Relaxed surfaces of PbSr3Se4 (Pm-3m)

Miller indices refer to the conventional cell with roughly a = 6.2 Å. A slab's termination, or an adsorbate's site, needn't be the most stable one. Unless it was free, the lattice is the bulk crystal's, which may come from another functional.

A (100) slab (3 Pb, 12 Se and 9 Sr atoms), relaxed in r2SCAN+rVV10 with the first 8 atoms held:
24
Lattice="6.2172 0 0 0 6.2172 0 0 0 30.9431" pbc="T T F"
Pb 0 0 13.917
Se 3.109 0 13.917
Se 0 3.109 13.917
Sr 3.109 3.109 13.917
Se 0 0 17.026
Sr 3.109 0 17.026
Sr 0 3.109 17.026
Se 3.109 3.109 17.026
Se 3.109 0 7.713
Se 0 3.109 7.713
Sr 3.109 3.109 7.718
Pb 0 0 7.862
Se 0 0 10.781
Sr 3.109 0 10.77
Sr 0 3.109 10.77
Se 3.109 3.109 10.822
Sr 3.109 3.109 20.144
Pb 0 0 20.206
Se 3.109 0 20.151
Se 0 3.109 20.151
Sr 3.109 0 23.178
Sr 0 3.109 23.178
Se 0 0 23.288
Se 3.109 3.109 23.289

A (110) slab (3 Pb, 12 Se and 9 Sr atoms), relaxed in r2SCAN+rVV10:
24
Lattice="6.2172 0 0 0 8.7925 0 0 0 28.5888" pbc="T T F"
Se 0 6.614 7.733
Sr 3.109 6.578 7.915
Pb 0 4.637 9.847
Se 3.109 4.424 9.892
Se 3.109 8.77 9.901
Sr 0 8.722 9.959
Sr 3.109 2.196 12.028
Se 0 6.49 12.029
Se 0 2.115 12.142
Sr 3.109 6.578 12.116
Se 3.109 0.02 14.294
Pb 0 0.13 14.294
Sr 0 4.328 14.294
Se 3.109 4.367 14.294
Se 0 2.115 16.447
Sr 3.109 6.578 16.473
Sr 3.109 2.196 16.561
Se 0 6.49 16.56
Sr 0 8.722 18.63
Se 3.109 4.424 18.697
Pb 0 4.637 18.742
Se 3.109 8.77 18.688
Sr 3.109 6.578 20.674
Se 0 6.614 20.856

A (310) slab (6 Pb, 24 Se and 18 Sr atoms), relaxed in r2SCAN+rVV10 with the first 16 atoms held:
48
Lattice="6.2172 0 0 0 19.6606 0 0 0 26.2134" pbc="T T F"
Pb 0 7.864 11.632
Se 3.109 7.864 11.632
Sr 0 17.695 11.632
Se 3.109 17.695 11.632
Se 0 4.915 12.615
Sr 3.109 4.915 12.615
Se 0 14.745 12.615
Sr 3.109 14.745 12.615
Pb 0 1.966 13.598
Se 3.109 1.966 13.598
Sr 0 11.796 13.598
Se 3.109 11.796 13.598
Se 0 8.847 14.581
Sr 3.109 8.847 14.581
Se 0 18.678 14.581
Sr 3.109 18.678 14.581
Se 3.109 9.696 7.673
Se 3.109 19.48 7.682
Sr 0 9.687 7.822
Pb 0 19.371 7.852
Se 0 16.67 8.704
Sr 3.109 16.688 8.708
Se 0 6.854 8.765
Sr 3.109 6.879 8.762
Sr 0 3.961 9.734
Se 3.109 3.969 9.699
Se 3.109 13.799 9.741
Pb 0 13.866 9.903
Se 0 0.944 10.479
Sr 3.109 0.981 10.452
Sr 3.109 10.849 10.514
Se 0 10.819 10.633
Sr 0 5.869 15.633
Se 3.109 5.88 15.665
Se 3.109 15.716 15.719
Pb 0 15.664 15.899
Sr 3.109 2.876 16.416
Se 0 2.899 16.452
Sr 3.109 12.715 16.467
Se 0 12.817 16.552
Pb 0 9.699 17.376
Sr 0 19.648 17.412
Se 3.109 9.869 17.5
Se 3.109 0.074 17.579
Sr 3.109 7.118 18.428
Sr 3.109 16.915 18.446
Se 0 6.986 18.519
Se 0 16.797 18.602

A (210) slab (4 Pb, 16 Se and 12 Sr atoms), relaxed in r2SCAN+rVV10 with the first 16 atoms held:
32
Lattice="6.2172 0 0 0 13.9022 0 0 0 25.1315" pbc="T T F"
Se 0 1.39 10.48
Sr 3.109 1.39 10.48
Pb 0 8.341 10.48
Se 3.109 8.341 10.48
Se 0 5.561 11.871
Sr 3.109 5.561 11.871
Sr 0 12.512 11.871
Se 3.109 12.512 11.871
Pb 0 2.78 13.261
Se 3.109 2.78 13.261
Se 0 9.732 13.261
Sr 3.109 9.732 13.261
Se 0 0 14.651
Sr 3.109 0 14.651
Sr 0 6.951 14.651
Se 3.109 6.951 14.651
Se 0 6.983 7.829
Se 3.109 13.859 7.801
Sr 3.109 6.836 7.89
Pb 0 13.76 7.988
Se 3.109 4.178 9.124
Se 0 11.156 9.093
Sr 3.109 11.238 9.135
Sr 0 4.228 9.154
Sr 3.109 4.067 15.946
Pb 0 10.88 15.931
Se 0 4.158 15.951
Se 3.109 11.101 15.985
Sr 0 1.464 17.248
Sr 3.109 8.509 17.264
Se 3.109 1.466 17.411
Se 0 8.377 17.396
